Relaxed structures: Ima2 Ba2In2O5(100) on F-43m InP(100)

1 cell of Ba2In2O5(100) on 2 of InP(100), with [010] along [001]; the film is strained by −1.2% and −3.6% in the plane and +2.9% along its normal. The learned potential PET-MAD placed the film on the substrate, for up to three pairs of terminations. DFT then relaxed up to 6 Å on each side of the interface, with the rest of the substrate held and the rest of the film rigid, and the same atoms of each slab alone.

The interface (12 Ba, 28 In, 30 O and 16 P atoms), relaxed in r2SCAN+rVV10:
86
Lattice="4.162 4.162 0 -4.162 4.162 0 0 0 64" pbc="T T F"
P 0.004 6.188 6.901
In -1.606 6.25 8.723
In 1.603 6.253 8.733
P -2.086 4.17 10.134
P 2.081 4.167 10.131
In -0.003 0.025 11.63
In -0.002 4.137 11.626
P 0 2.081 13.094
P 0 6.243 13.094
In -2.081 2.081 14.566
In 2.081 2.081 14.566
P -2.081 4.162 16.037
P 2.081 4.162 16.037
In 0 0 17.509
In 0 4.162 17.509
P 0 2.081 18.98
P 0 6.243 18.98
In -2.081 2.081 20.452
In 2.081 2.081 20.452
P -2.081 4.162 21.923
P 2.081 4.162 21.923
In 0 0 23.395
In 0 4.162 23.395
P 0 2.081 24.866
P 0 6.243 24.866
In -2.074 6.242 26.33
In 2.075 6.241 26.344
P 2.076 4.15 27.825
P -2.089 4.171 27.823
In -0.01 0.052 29.303
In -0.012 4.125 29.296
P -0.186 2.091 30.83
In 0.331 6.247 30.948
O -1.646 2.084 31.462
O 0.775 2.093 32.074
O -0.037 6.199 32.972
Ba 2.265 4.121 33.223
Ba -1.888 4.217 33.218
O -1.868 2.12 35.005
O -3.99 4.206 34.991
O 0.2 4.142 35.134
In 0.193 6.254 35.154
O -1.908 6.256 35.262
In 0.18 2.084 35.376
Ba -1.952 4.14 37.044
Ba 2.286 4.212 37.043
O 0.072 1.823 37.517
O 0.439 6.335 37.516
In 0.286 2.442 39.457
O 2.251 3.17 39.456
O -0.907 4.166 39.458
In -0.19 6.135 39.456
O 0.074 1.818 41.395
O 0.441 6.336 41.395
Ba -1.952 4.139 41.871
Ba 2.284 4.214 41.87
O 0.154 4.161 43.64
O -1.897 6.273 43.635
In 0.184 2.079 43.749
In 0.183 6.242 43.749
O -1.897 2.11 43.861
O -4.008 4.161 43.858
Ba 2.21 4.14 45.628
Ba -1.876 4.212 45.627
O 0.439 2.172 46.1
O 0.072 5.985 46.101
In -0.19 1.973 48.04
O -1.911 3.17 48.04
O 3.255 4.166 48.042
In 0.286 6.604 48.041
O 0.441 2.174 49.979
O 0.074 5.98 49.979
Ba 2.21 4.139 50.455
Ba -1.878 4.214 50.454
O -1.913 2.08 52.218
O -3.989 4.148 52.182
In 0.183 6.247 52.228
O -1.869 6.292 52.431
In 0.188 2.088 52.455
O 0.174 4.195 52.46
Ba 2.325 4.237 54.193
Ba -1.954 4.161 54.379
O 0.066 1.866 54.534
O 0.333 6.431 54.803
In -0.109 5.949 56.683
O -1.379 4.578 57.083

The strained slab of Ima2 Ba2In2O5(100) alone (12 Ba, 12 In and 30 O atoms), relaxed in r2SCAN+rVV10:
54
Lattice="4.162 4.162 0 -4.162 4.162 0 0 0 40.32" pbc="T T F"
O -2.276 3.771 6.573
In 0.65 6.71 7.25
O -0.013 6.05 8.939
O 0.379 2.18 9.367
Ba -1.859 4.251 9.619
Ba 2.17 4.073 9.702
O -1.94 2.102 11.435
In 0.164 2.065 11.453
O -4.04 4.123 11.469
O 0.178 4.178 11.651
O -1.882 6.234 11.68
In 0.185 6.245 11.746
Ba -1.947 4.141 13.464
Ba 2.29 4.213 13.462
O 0.076 1.823 13.936
O 0.444 6.335 13.935
In 0.291 2.443 15.876
O 2.256 3.171 15.875
O -0.903 4.167 15.877
In -0.185 6.136 15.876
O 0.078 1.819 17.815
O 0.445 6.336 17.814
Ba -1.947 4.139 18.29
Ba 2.288 4.215 18.289
O 0.158 4.161 20.059
O -1.893 6.274 20.055
In 0.188 2.08 20.169
In 0.187 6.242 20.168
O -1.893 2.11 20.281
O -4.004 4.162 20.278
Ba 2.215 4.141 22.048
Ba -1.872 4.213 22.046
O 0.444 2.173 22.519
O 0.077 5.985 22.52
In -0.186 1.974 24.46
O -1.906 3.171 24.459
O 3.259 4.167 24.461
In 0.291 6.605 24.46
O 0.445 2.174 26.398
O 0.078 5.981 26.399
Ba 2.215 4.139 26.874
Ba -1.874 4.215 26.873
O -1.909 2.081 28.637
O -3.984 4.149 28.602
In 0.188 6.248 28.648
In 0.193 2.089 28.875
O 0.178 4.195 28.88
O -1.864 6.292 28.851
Ba 2.33 4.238 30.613
Ba -1.949 4.161 30.799
O 0.07 1.866 30.953
O 0.338 6.431 31.222
In -0.105 5.949 33.103
O -1.374 4.578 33.502

The interface (12 Ba, 28 In, 30 O and 16 P atoms), relaxed in r2SCAN+rVV10:
86
Lattice="4.162 4.162 0 -4.162 4.162 0 0 0 64" pbc="T T F"
In -0.001 0.005 7.758
P 0.001 2.387 7.966
P 0.001 5.946 7.963
In -2.08 6.242 9.518
In 2.078 6.242 9.519
P -2.088 4.161 11.007
P 2.088 4.16 11.007
In 0 0 12.47
In 0 4.162 12.47
P 0 2.081 13.942
P 0 6.243 13.942
In -2.081 2.081 15.413
In 2.081 2.081 15.413
P -2.081 4.162 16.885
P 2.081 4.162 16.885
In 0 0 18.356
In 0 4.162 18.356
P 0 2.081 19.828
P 0 6.243 19.828
In -2.081 2.081 21.299
In 2.081 2.081 21.299
P -2.081 4.162 22.771
P 2.081 4.162 22.771
In 0 0 24.242
In 0 4.162 24.242
P 0 2.081 25.702
P 0.001 6.243 25.718
In -2.069 2.083 27.178
In 2.07 2.079 27.178
P -2.08 4.162 28.646
P 2.082 4.162 28.637
In -0.004 0.156 30.072
In 0.005 4.003 30.072
O 0.002 2.08 30.686
O 0.019 4.598 32.02
O -0.017 7.885 32.019
Ba -2.076 2.079 32.441
Ba -2.083 6.239 32.438
O 0.019 2.079 34.205
O -2.079 4.143 34.22
In 0 4.18 34.329
O 2.081 4.151 34.33
In 0.002 8.304 34.331
O 0.014 6.243 34.56
Ba -2.029 2.101 36.204
Ba -2.101 6.188 36.205
O 0.093 0.255 36.677
O -0.257 4.05 36.678
O 2.087 3.07 38.619
In 0.363 4.264 38.618
O 1.091 6.229 38.617
In -0.106 7.95 38.617
O 0.095 0.256 40.556
O -0.261 4.051 40.556
Ba -2.027 2.099 41.031
Ba -2.102 6.188 41.032
O 2.081 4.131 42.8
O 0.032 6.242 42.796
In -4.161 4.161 42.91
In 0 4.161 42.91
O 0.03 2.08 43.022
O -2.08 4.131 43.019
Ba 2.061 6.188 44.789
Ba -2.029 6.263 44.788
O 3.906 4.05 45.262
O 0.093 4.417 45.261
O 1.091 2.067 47.201
O -2.075 3.07 47.203
In -0.106 3.788 47.201
In -3.799 4.264 47.202
O 3.901 4.051 49.14
O 0.095 4.418 49.14
Ba 2.06 6.188 49.616
Ba -2.027 6.262 49.615
O -2.093 4.151 51.343
O 0.001 2.064 51.378
In -4.156 4.161 51.389
In 0.009 4.166 51.616
O 2.115 4.152 51.621
O 0.05 6.271 51.592
Ba -2.004 2.141 53.354
Ba -2.08 6.186 53.54
O -0.213 4.043 53.695
O -3.972 4.311 53.964
In -0.292 8.03 55.844
O 2.499 2.599 56.244
